Relaxed structures: amorphous Zn64Ga31Si5 oxide

A learned potential made each cell by melting and quenching, and DFT then relaxed it at 0 K.

A cell of the glass, with its volume free (Ga14O54Si2Zn29), relaxed in r2SCAN+rVV10:
99
Lattice="10.7104 0 0 0 10.7104 0 0 0 10.7104" pbc="T T T"
Zn 1.843 1.552 0.121
O 7.576 5.282 0.179
Zn 9.766 7.126 0.207
Zn 9.839 2.097 0.283
Zn 2.919 7.552 0.317
O 7.646 0.391 0.428
Zn 6.513 6.817 0.535
O 8.02 8.135 0.584
O 0.21 0.55 0.686
O 4.579 4.3 0.693
O 1.717 6.085 0.811
O 0.225 8.613 0.759
Ga 4.482 2.544 1.259
O 2.783 1.88 1.708
Ga 8.44 4.742 1.67
O 3.708 8.613 1.821
O 9.674 6.114 1.907
O 9.511 3.237 1.976
Ga 0.099 9.97 2.018
Zn 7.065 0.72 2.191
Zn 5.124 5.076 2.33
Ga 0.745 5.993 2.348
O 5.821 7.002 2.474
Zn 8.106 8.606 2.494
O 5.632 2.045 2.604
Si 5.002 8.42 2.769
O 6.201 9.56 2.813
O 9.268 10.05 2.901
O 7.099 4.636 2.955
O 1.527 10.184 3.198
Ga 1.982 1.285 3.28
O 0.899 4.314 3.283
Si 10.359 3.281 3.404
Zn 2.451 8.532 3.48
O 0.172 1.754 3.648
O 1.565 6.892 3.706
O 4.145 4.442 3.815
Zn 7.173 6.247 3.966
O 7.705 1.142 4.062
Zn 7.403 3.046 4.075
O 8.412 7.632 4.121
Zn 4.72 2.406 4.347
O 4.3 8.382 4.255
Zn 2.44 5.254 4.364
Zn 9.497 0.498 4.46
O 9.287 3.668 4.562
Zn 6.276 10.575 4.587
O 2.833 2.042 4.651
O 6.162 3.412 5.56
Zn 4.874 4.89 5.597
O 5.104 0.838 5.689
O 6.219 6.333 5.673
Ga 8.397 8.442 5.748
Zn 5.107 8.009 5.92
O 6.72 9.206 5.997
O 9.546 9.892 5.99
Zn 3.196 0.937 6.171
O 3.178 5.566 6.155
Zn 9.765 3.501 6.44
Zn 0.583 9.272 6.382
O 2.235 10.058 6.592
O 10.258 1.744 6.982
O 0.399 4.715 7.025
O 8.786 7.028 6.951
Ga 7.306 5.919 7.123
Ga 6.728 2.903 7.234
O 0.938 7.586 7.153
Zn 2.301 4.259 7.306
O 8.087 4.248 7.429
Zn 6.032 10.521 7.362
O 2.747 2.423 7.648
Ga 10.44 6.33 7.607
O 4.169 8.216 7.623
Zn 9.103 0.43 7.698
Zn 2.679 6.89 7.652
O 7.288 1.252 7.871
O 4.353 0.215 8.24
Zn 0.895 1.993 8.275
O 5.34 3.401 8.35
Ga 2.919 9.773 8.304
O 6.18 6.172 8.508
Ga 4.193 1.984 8.741
O 2.838 5.356 8.904
Ga 5.484 7.852 8.896
O 6.677 9.232 8.891
O 9.572 9.854 9.132
O 1.683 0.392 9.214
Zn 8.654 4.561 9.412
O 10.115 5.921 9.416
O 2.131 8.613 9.532
Zn 4.717 5.03 9.565
Zn 6.865 1.768 9.97
O 8.461 2.782 9.958
O 0.797 3.018 10.011
Ga 0.577 9.739 9.98
Zn 1.328 4.877 10.086
Ga 7.983 9.603 10.143
O 4.938 1.66 10.415
O 4.783 7.125 10.429

A cell of the glass, with its volume free (Ga14O54Si2Zn29), relaxed in r2SCAN+rVV10:
99
Lattice="10.6313 0 0 0 10.6313 0 0 0 10.6313" pbc="T T T"
O 5.811 3.82 0.115
O 2.82 4.047 0.062
Zn 2.109 7.999 0.261
O 3.444 9.418 0.548
Ga 7.619 3.852 0.625
O 0.01 5.059 0.574
O 3.908 1.391 0.689
Zn 9.506 1.267 0.836
O 5.818 7.305 0.761
O 0.678 1.853 1.148
O 0.929 9.369 1.111
Zn 5.875 1.352 1.248
Zn 4.145 3.339 1.276
Ga 4.945 8.812 1.322
O 6.33 10.047 1.331
Zn 1.71 4.939 1.417
O 9.45 7.71 1.374
Zn 2.337 0.243 1.493
O 7.836 2.125 1.489
Ga 9.336 5.87 1.561
O 2.589 6.666 1.7
Si 10.264 8.991 1.983
O 9.182 10.221 2.029
Zn 6.505 6.298 2.247
O 7.828 4.875 2.267
O 5.252 2.648 2.741
O 4.78 5.504 2.797
Ga 0.862 2.328 2.94
Zn 7.497 9.629 2.872
Si 3.596 6.629 2.958
O 1.773 3.9 3.052
O 4.32 8.14 3.117
O 2.045 0.942 3.324
O 10.104 5.64 3.343
Zn 8.02 1.986 3.398
O 7.263 7.735 3.526
O 0.01 8.54 3.532
Zn 9.197 7.261 3.94
O 9.945 2.156 4.013
O 6.914 0.457 4.051
Zn 5.089 1.313 4.101
Zn 5.543 4.155 4.061
Zn 1.143 5.225 4.337
O 2.753 6.321 4.316
Zn 9.116 4.383 4.478
O 7.509 3.416 4.736
Zn 4.241 8.865 4.976
Ga 2.387 0.797 5.123
O 4.082 0.105 5.185
Ga 6.801 7.082 5.27
Ga 0.181 8.908 5.384
Zn 9.981 0.876 5.494
O 5.035 2.811 5.515
O 5.557 5.747 5.522
O 8.457 6.365 5.545
O 9.154 9.722 5.563
Zn 7.323 10.135 5.724
O 0.025 4.428 5.854
O 1.083 10.415 5.856
O 2.063 2.397 6.048
Zn 3.545 6.061 6.011
O 0.743 7.319 6.051
O 6.096 8.622 6.093
Ga 6.732 2.722 6.243
O 3.538 7.946 6.62
Zn 9.998 6.103 6.693
O 7.275 1.084 6.933
Zn 3.677 2.928 6.919
Ga 0.64 3.101 7.011
O 10.119 1.64 7.356
O 3.624 4.819 7.47
Zn 5.624 5.19 7.461
Zn 1.758 7.895 7.666
Ga 5.025 8.232 7.706
O 6.688 3.657 7.853
Zn 5.788 0.468 7.978
O 0.334 9.098 8.264
O 4.406 1.906 8.375
O 9.815 6.255 8.529
O 5.828 6.775 8.469
Ga 0.242 0.244 8.595
Zn 8.461 1.806 8.628
O 0.873 3.887 8.687
O 4.829 9.696 8.712
Zn 2.573 5.179 9.114
Zn 9.602 8.081 9.054
O 1.801 0.945 9.185
Ga 5.733 2.796 9.268
O 2.274 7.034 9.275
O 7.82 8.522 9.443
Ga 9.935 4.743 9.526
Zn 3.584 0.297 9.673
O 9.359 0.371 9.719
O 6.708 1.222 9.674
O 8.839 3.281 9.852
Ga 6.939 6.995 9.95
Zn 1.649 2.573 10.196
Zn 7.579 10.163 10.342
O 8.083 5.681 10.533

A cell of the glass, with its volume free (Ga14O56Si3Zn29), relaxed in r2SCAN+rVV10:
102
Lattice="10.7542 0 0 0 10.7542 0 0 0 10.7542" pbc="T T T"
Si 3.95 8.162 0.026
O 10.462 4.103 0.085
O 1.448 1.354 0.217
O 4.469 2.932 0.24
Zn 7.31 6.316 0.549
O 10.572 7.963 0.509
O 7.832 8.093 0.465
O 5.549 5.514 0.847
Zn 6.421 9.321 0.934
Zn 5.411 1.353 0.973
Ga 0.65 2.811 1.088
O 9.641 10.596 1.11
Zn 2.337 10.676 1.355
O 4.715 8.404 1.451
Ga 9.215 8.812 1.513
O 2.064 3.774 1.709
Zn 6.413 3.896 1.671
Zn 1.063 7.553 1.838
Zn 8.306 0.816 1.934
Zn 9.722 4.827 1.852
O 6.915 2.079 2.059
O 3.954 0.776 2.178
O 7.886 5.138 2.303
Zn 3.462 2.689 2.351
O 10.024 2.837 2.359
O 2.858 6.833 2.358
Zn 4.633 5.936 2.616
O 7.515 9.765 2.61
O 0.245 5.905 2.768
O 1.943 9.413 2.808
O 4.867 3.966 2.859
Zn 1.967 5.118 3.069
Ga 3.501 8.373 3.22
O 9.886 8.485 3.226
O 0.82 1.171 3.505
Si 10.285 2.098 3.82
O 5.98 6.732 3.795
Zn 6.51 8.578 3.769
O 8.904 1.193 4.045
Zn 7.142 2.17 4.05
O 4.782 9.479 4
Ga 4.342 0.553 4.09
Ga 7.262 5.438 4.098
Zn 10.203 6.89 4.252
Zn 9.036 9.856 4.342
Ga 1.266 10.33 4.294
O 3.497 2.223 4.415
O 3.31 5.136 4.493
Ga 4.558 3.732 4.735
O 6.542 3.871 4.884
O 10.444 3.216 4.964
O 2.903 7.842 4.972
O 5.924 1.051 5.071
O 8.569 6.202 5.161
O 2.84 10.697 5.362
O 7.629 8.935 5.515
O 10.677 9.939 5.458
Ga 2.426 6.168 5.74
O 0.592 6.518 5.77
Ga 3.39 9.11 6.197
Zn 6.477 10.316 6.206
Zn 2.973 1.662 6.52
Ga 8.008 7.388 6.472
Ga 0.498 3.326 6.603
O 4.417 3.158 6.678
O 1.98 4.437 6.715
Zn 6.24 2.42 6.852
O 5.051 9.212 6.98
O 1.103 1.678 7.127
Zn 0.275 10.654 7.135
Ga 10.52 6.151 7.349
O 3.62 6.337 7.269
O 6.721 6.398 7.457
O 2.272 8.874 7.635
Ga 3.59 4.474 7.708
O 9.318 7.513 7.741
O 6.553 0.717 7.783
O 7.369 3.688 7.754
O 10.282 4.352 7.856
Zn 5.157 7.475 7.885
Si 6.797 5.032 8.427
O 3.447 0.797 8.55
Zn 2.485 7.262 8.643
O 5.209 4.867 8.84
Zn 5.074 10.418 8.775
O 0.744 6.579 8.887
O 0.135 10.04 8.928
Zn 2.136 10.181 9.052
Zn 9.041 3.686 9.28
Zn 7.517 0.973 9.395
O 2.75 4.11 9.397
Zn 10.309 8.172 9.398
Zn 0.953 4.832 9.614
O 5.004 8.496 9.563
O 9.075 1.848 9.731
O 7.768 5.217 9.729
Zn 3.066 2.147 9.864
Zn 10.377 0.552 10.269
O 3.358 6.669 10.358
O 6.169 0.116 10.496
Ga 4.242 4.811 10.495
O 2.732 9.282 10.719

A cell of the glass, with its volume free (Ga14O54Si2Zn29), relaxed in r2SCAN+rVV10:
99
Lattice="10.741 0 0 0 10.741 0 0 0 10.741" pbc="T T T"
O 0.964 3.364 0.048
Zn 0.298 5.283 0.114
O 5.468 9.801 0.085
Zn 1.343 8.213 0.203
O 3.027 1.029 0.402
O 6.189 2.092 0.425
Zn 3.806 5.532 0.37
O 9.458 1.191 0.658
O 1.838 6.382 0.69
O 9.251 6.392 0.669
Zn 8.093 4.816 0.814
Ga 10.731 2.343 1.235
Zn 9.564 10.145 1.218
Ga 8.159 7.719 1.401
O 0.62 9.402 1.478
O 6.413 7.34 1.64
O 3.328 8.725 1.659
O 9.667 3.791 1.835
Zn 2.251 10.603 1.823
Zn 5.344 8.943 1.916
Zn 5.962 2.925 2.094
O 6.746 4.611 2.124
O 4.107 5.909 2.335
Ga 2.705 7.074 2.294
O 0.904 1.391 2.5
O 8.893 8.831 2.692
Ga 5.885 5.999 3.012
Zn 0.022 8.464 3.173
Si 9.739 4.085 3.44
O 1.317 7.032 3.478
O 5.98 1.815 3.604
O 5.772 9.644 3.621
O 3.261 3.212 3.69
O 3.064 0.343 3.798
O 9.309 5.601 3.757
Ga 1.854 2.09 3.906
O 0.578 3.955 3.919
Ga 4.893 0.403 4.163
Zn 7.554 9.046 4.215
O 8.914 2.954 4.29
O 6.747 6.983 4.309
O 5.362 4.646 4.615
Ga 1.121 5.607 4.625
Ga 7.457 1.748 4.664
O 0.359 9.511 4.737
O 8.333 0.167 4.803
Zn 10.173 0.426 4.831
Si 3.858 4.108 4.894
Ga 8.265 6.332 5.095
O 2.862 5.377 5.264
Zn 2.11 10.143 5.302
O 1.033 1.387 5.422
O 8.729 8.052 5.606
O 5.29 0.54 5.984
O 0.139 6.157 6.082
O 3.971 3.176 6.263
Zn 9.071 3.382 6.305
Zn 6.25 4.212 6.316
Zn 10.639 8.189 6.256
O 7.319 2.463 6.393
O 8.063 5.092 6.477
O 1.831 8.462 6.647
Zn 2.949 6.877 6.84
Zn 4.908 9.441 6.855
O 4.728 7.549 7.099
O 3.189 10.591 7.079
Ga 4.044 1.526 7.228
Zn 1 1.959 7.334
O 10.627 3.497 7.303
Zn 7.928 8.367 7.313
Zn 6.831 0.891 7.507
Ga 0.507 5.208 7.646
O 6.592 9.628 7.816
O 5.478 4.758 8.045
Zn 3.54 4.212 8.124
O 2.233 5.571 8.088
O 9.806 8.639 8.106
Ga 1.848 9.705 8.05
O 0.607 0.294 8.216
O 2.621 2.387 8.353
Ga 5.605 6.606 8.446
Zn 8.307 5.131 8.472
O 5.284 1.626 8.618
O 7.438 6.923 8.62
Zn 9.647 10.479 8.694
O 8.085 0.682 9.02
O 10.181 5.698 9.073
Zn 5.786 3.396 9.597
Zn 9.29 7.439 9.573
O 2.372 8.905 9.558
Zn 7.041 9.784 9.727
O 7.757 3.905 9.848
O 4.676 6.81 9.993
Ga 2.545 2.551 10.242
O 3.903 3.842 10.252
Zn 4.071 8.566 10.329
Zn 8.019 2.002 10.418
Zn 4.847 0.856 10.497
O 8.514 8.955 10.711

A cell of the glass, with its volume free (Ga14O54Si2Zn29), relaxed in r2SCAN+rVV10:
99
Lattice="10.6918 0 0 0 10.6918 0 0 0 10.6918" pbc="T T T"
Ga 3.516 2.593 0.043
O 10.187 6.65 0.043
O 7.227 0.255 0.068
O 6.949 7.835 0.151
Zn 0.761 8.072 0.229
Ga 5.187 7.223 0.455
O 1.732 2.451 0.592
O 9.804 9.393 0.689
O 4.352 8.878 0.839
Zn 8.726 7.607 0.9
O 2.244 5.379 1.02
Zn 0.3 5.095 1.077
O 2.156 0.107 1.646
O 4.885 5.924 1.645
O 8.073 2.383 1.727
O 4.171 3.122 1.719
Ga 7.259 0.746 1.911
Zn 0.212 10.364 1.916
O 1.624 8.031 1.985
O 5.518 0.387 2.345
Ga 1.912 1.932 2.417
Ga 3.345 4.775 2.41
Zn 3.127 9.213 2.407
O 9.937 4.44 2.548
O 9.306 7.341 2.76
O 0.107 1.432 2.948
Ga 9.42 2.751 2.963
Zn 4.818 2.008 3.148
O 2.011 3.666 3.181
Ga 5.614 6.276 3.324
Ga 0.382 7.749 3.262
O 8.106 10.605 3.288
O 6.909 5.026 3.475
Zn 8.722 5.629 3.48
O 6.376 7.92 3.627
O 10.654 9.563 3.724
Zn 5.714 9.764 3.76
Zn 8.661 8.887 3.856
O 3.999 5.631 4.011
O 2.977 1.401 4.065
O 3.749 9.53 4.251
O 8.587 2.592 4.604
Ga 0.178 0.527 4.746
Zn 6.916 3.659 4.741
O 5.771 2.143 4.784
O 0.828 6.9 4.802
Zn 2.114 3.262 5.025
Si 3.168 0.13 5.098
Zn 7.755 0.828 5.085
O 8.827 5.37 5.438
O 0.525 2.297 5.515
Zn 6.829 8.015 5.602
O 8.805 8.024 5.647
O 6.595 9.978 5.563
O 1.683 10.327 5.589
Zn 1.766 8.371 5.687
Zn 9.763 3.69 5.941
Zn 3.932 5.791 5.932
O 9.569 0.283 6.084
Ga 10.145 6.563 6.146
O 4.017 0.589 6.391
Zn 4.713 2.523 6.399
O 3.303 3.952 6.392
O 5.725 6.677 6.461
O 6.531 3.893 6.841
Zn 7.376 5.644 6.857
O 3.081 7.472 6.902
Zn 9.515 9.273 6.985
O 0.137 4.998 7.083
O 0.33 7.991 7.205
Zn 5.627 10.42 7.162
Zn 10.454 1.577 7.292
O 8.819 2.716 7.498
O 6.282 1.513 7.732
Zn 1.858 4.118 7.783
Si 7.266 2.843 7.861
Zn 4.768 7.581 7.941
O 8.46 6.434 8.195
O 1.187 2.316 8.304
Ga 1.792 7.618 8.289
O 5.765 9.103 8.584
O 8.627 9.516 8.634
Zn 7.542 7.936 8.898
Zn 10.075 5.586 8.97
O 1.656 5.911 8.961
O 3.487 3.807 9.387
O 7.054 3.155 9.473
O 4.404 6.632 9.598
O 1.909 8.898 9.61
Zn 5.976 1.536 9.732
Ga 0.488 2.49 9.951
Ga 3.064 5.454 10.07
Ga 8.982 10.451 10.111
O 4.228 0.965 10.184
O 9.739 1.383 10.157
O 10.175 4.031 10.237
Zn 5.811 9.66 10.512
Zn 2.989 10.179 10.565
Zn 8.552 3.042 10.671

A cell of the glass, with its volume free (Ga14O56Si3Zn29), relaxed in r2SCAN+rVV10:
102
Lattice="10.7696 0 0 0 10.7696 0 0 0 10.7696" pbc="T T T"
O 7.734 5.286 0.061
O 2.272 6.442 0.08
O 9.001 0.447 0.171
Zn 4.889 2.961 0.191
Zn 8.761 6.916 0.244
O 8.867 2.98 0.393
O 8.573 8.747 0.628
O 4.035 1.229 0.809
O 3.807 9.228 0.857
Ga 7.55 1.444 0.961
O 0.669 1.348 1.107
Zn 2.245 8.141 1.152
Zn 2.376 2.226 1.259
Zn 6.292 5.636 1.303
Ga 9.897 9.984 1.279
O 10.157 5.827 1.365
O 6.044 7.544 1.437
Ga 8.933 4.428 1.55
Zn 3.13 5.217 1.48
O 4.921 4.362 1.608
O 0.506 8.829 1.668
O 6.721 10.741 2.064
Zn 7.322 8.881 2.188
Zn 4.697 0.187 2.466
O 7.245 2.317 2.645
O 3.078 6.92 2.586
Zn 10.493 7.324 2.59
O 7.608 5.088 2.741
Zn 10.503 1.628 2.842
O 2.183 3.676 2.768
O 9.847 3.461 2.967
Zn 4.753 7.821 2.983
O 9.428 10.752 2.988
Zn 5.512 3.267 3.123
O 8.707 7.771 3.324
O 4.207 1.852 3.391
Zn 0.584 4.496 3.516
Ga 7.577 0.711 3.752
O 4.6 9.559 3.783
Ga 7.624 6.445 4.024
Ga 2.681 2.44 4.146
Zn 8.048 3.596 4.11
O 0.442 6.353 4.093
O 1.147 1.348 4.231
Zn 2.324 6.653 4.291
O 5.931 6.981 4.339
Zn 9.384 9.265 4.5
O 7.532 9.739 4.62
O 8.624 1.93 4.979
O 6.013 3.901 4.957
O 6.143 0.927 5.225
Ga 5.733 9.832 5.201
O 8.391 5.288 5.327
Zn 5.035 5.639 5.438
O 0.336 9.131 5.387
Ga 1.164 0.004 5.493
O 0.488 4.093 5.648
O 3.181 5.776 5.643
Zn 10.335 2.487 5.718
Zn 10.263 5.766 5.729
Zn 5.105 2.482 5.905
O 3.098 2.668 5.938
O 2.719 10.591 6.418
O 10.505 0.749 6.521
Zn 7.543 1.448 6.539
Zn 2.262 4.359 6.523
Ga 7.377 4.695 6.848
O 5.213 9.04 6.76
O 9.939 7.222 6.965
O 5.953 5.765 7.149
Ga 0.443 8.561 7.223
Ga 3.186 1.233 7.596
O 2.104 7.967 7.637
O 4.949 1.735 7.704
O 7.462 3.043 7.65
Ga 3.572 9.126 7.653
Zn 6.068 7.555 7.761
O 8.166 0.166 7.953
Si 9.826 0.4 7.991
O 8.656 5.279 8.135
Si 9.1 6.818 8.337
O 2.28 4.867 8.396
O 10.472 9.748 8.427
O 2.028 2.241 8.55
O 7.847 7.852 8.607
Zn 6.292 1.01 8.817
O 10.1 1.74 8.802
O 4.45 7.749 8.94
O 3.293 10.52 8.868
Zn 2.856 6.631 8.959
Si 2.011 3.596 9.382
Zn 7.899 3.751 9.496
O 10.15 6.941 9.554
Zn 7.941 9.607 9.679
O 5.996 10.128 9.924
O 0.568 3.765 10.147
O 6.535 2.24 10.345
Ga 4.186 10.576 10.435
Ga 10.365 2.066 10.546
Zn 0.515 5.701 10.537
O 3.067 3.602 10.645
Zn 5.219 8.188 10.623
